Relaxed structures from a DFT study of interstitial Zr in Zr4Al3 (P6/mmm)

They can include metastable forms and reference structures, such as a clean host or a free molecule. Learned potentials proposed many of the starting structures, and made any amorphous part.

A periodic cell (Al48Zr65), relaxed in r2SCAN:
113
Lattice="5.443 -9.4276 0 -5.443 -9.4276 0 0 0 -21.5278" pbc="T T T"
Zr 0.005 -18.827 -20.158
Zr 2.714 -14.123 -20.205
Zr -0.007 -9.41 -20.164
Zr 2.699 -4.701 -20.158
Zr -0.089 -12.587 -19.009
Zr 2.786 -10.928 -19.009
Zr -0.014 -15.692 -18.875
Zr -2.73 -10.966 -18.883
Zr -2.738 -7.835 -18.878
Zr 2.702 -7.829 -18.883
Zr -0.005 -6.257 -18.878
Zr -0.005 -3.117 -18.875
Zr -2.73 -14.11 -17.569
Zr 0.006 -9.432 -17.552
Zr 5.425 -9.402 -17.569
Zr -2.682 -4.776 -17.64
Al 1.455 -11.942 -16.865
Al -1.452 -6.906 -16.261
Al 1.321 -16.444 -16.159
Al -4.08 -11.749 -16.155
Al -1.349 -11.73 -16.23
Al -2.787 -9.374 -16.212
Al 2.673 -9.408 -16.229
Al 4.056 -7.052 -16.155
Al 1.352 -6.984 -16.212
Al -0.022 -4.649 -16.16
Al -0.006 -14.08 -16.13
Al 4.037 -11.745 -16.13
Zr -0.322 -8.864 -14.783
Zr -0.001 -18.83 -14.747
Zr 2.649 -14.01 -14.747
Zr 2.705 -4.697 -14.747
Zr 0.919 -11.013 -14.545
Zr -0.011 -15.759 -13.421
Zr -2.641 -10.987 -13.449
Zr 2.676 -7.917 -13.449
Zr -2.763 -7.834 -13.428
Zr 0.007 -6.235 -13.428
Zr 0.051 -3.154 -13.421
Zr -0.096 -12.879 -13.186
Zr 3.042 -11.067 -13.187
Zr -5.393 -9.464 -12.143
Zr 0.028 -9.472 -12.109
Zr -2.689 -4.764 -12.111
Zr 2.733 -4.773 -12.143
Al -4.042 -11.813 -10.731
Al -1.345 -11.815 -10.683
Al 1.389 -11.828 -10.673
Al -2.697 -9.454 -10.745
Al 2.745 -9.453 -10.683
Al -4.067 -7.108 -10.725
Al -1.341 -7.099 -10.736
Al 1.376 -7.103 -10.745
Al 4.092 -7.117 -10.731
Al 0.029 -4.743 -10.725
Al 0.015 -14.209 -10.641
Al -1.305 -2.4 -10.642
Zr -5.416 -9.457 -9.329
Zr 0.025 -9.465 -9.328
Zr -2.693 -4.756 -9.316
Zr 2.738 -4.749 -9.329
Zr -2.708 -7.882 -8.053
Zr 0.021 -6.306 -8.053
Zr 0.016 -15.742 -8.041
Zr 0.017 -12.593 -8.021
Zr -2.705 -11.021 -8.047
Zr 2.739 -11.022 -8.021
Zr 2.737 -7.878 -8.047
Zr 0.023 -3.168 -8.041
Zr -2.711 -14.157 -6.765
Zr -5.43 -9.441 -6.765
Zr 0.011 -9.44 -6.769
Zr -2.706 -4.734 -6.761
Al -1.352 -16.509 -5.375
Al 0.008 -14.154 -5.374
Al -4.072 -11.794 -5.375
Al -1.354 -11.794 -5.375
Al 1.37 -11.794 -5.373
Al -2.713 -9.438 -5.377
Al 2.732 -9.436 -5.375
Al -4.072 -7.083 -5.375
Al -1.351 -7.082 -5.378
Al 1.37 -7.08 -5.377
Al 0.011 -4.726 -5.375
Al -1.348 -2.367 -5.374
Zr -2.715 -14.147 -3.983
Zr -5.436 -9.434 -3.983
Zr 0.004 -9.429 -3.988
Zr -2.713 -4.722 -3.987
Zr 0.001 -15.712 -2.705
Zr 0.001 -12.567 -2.715
Zr -2.718 -10.997 -2.705
Zr 2.724 -10.995 -2.715
Zr -2.719 -7.857 -2.704
Zr 2.724 -7.855 -2.705
Zr 0.005 -6.284 -2.704
Zr 0.004 -3.14 -2.705
Zr 0.003 -18.844 -1.427
Zr 0 -9.421 -1.422
Zr -2.72 -4.71 -1.436
Zr 2.715 -4.708 -1.426
Al -0.01 -14.139 -0.057
Al -1.376 -11.769 -0.056
Al 1.356 -11.77 -0.064
Al 2.721 -9.404 -0.056
Al -1.353 -2.344 -0.057
Al -1.365 -16.485 -0.03
Al 1.357 -16.487 -0.027
Al -4.087 -11.771 -0.03
Al -2.726 -9.412 -0.032
Al -1.364 -7.059 -0.028
Al 1.355 -7.056 -0.032
Al -0.003 -4.702 -0.027
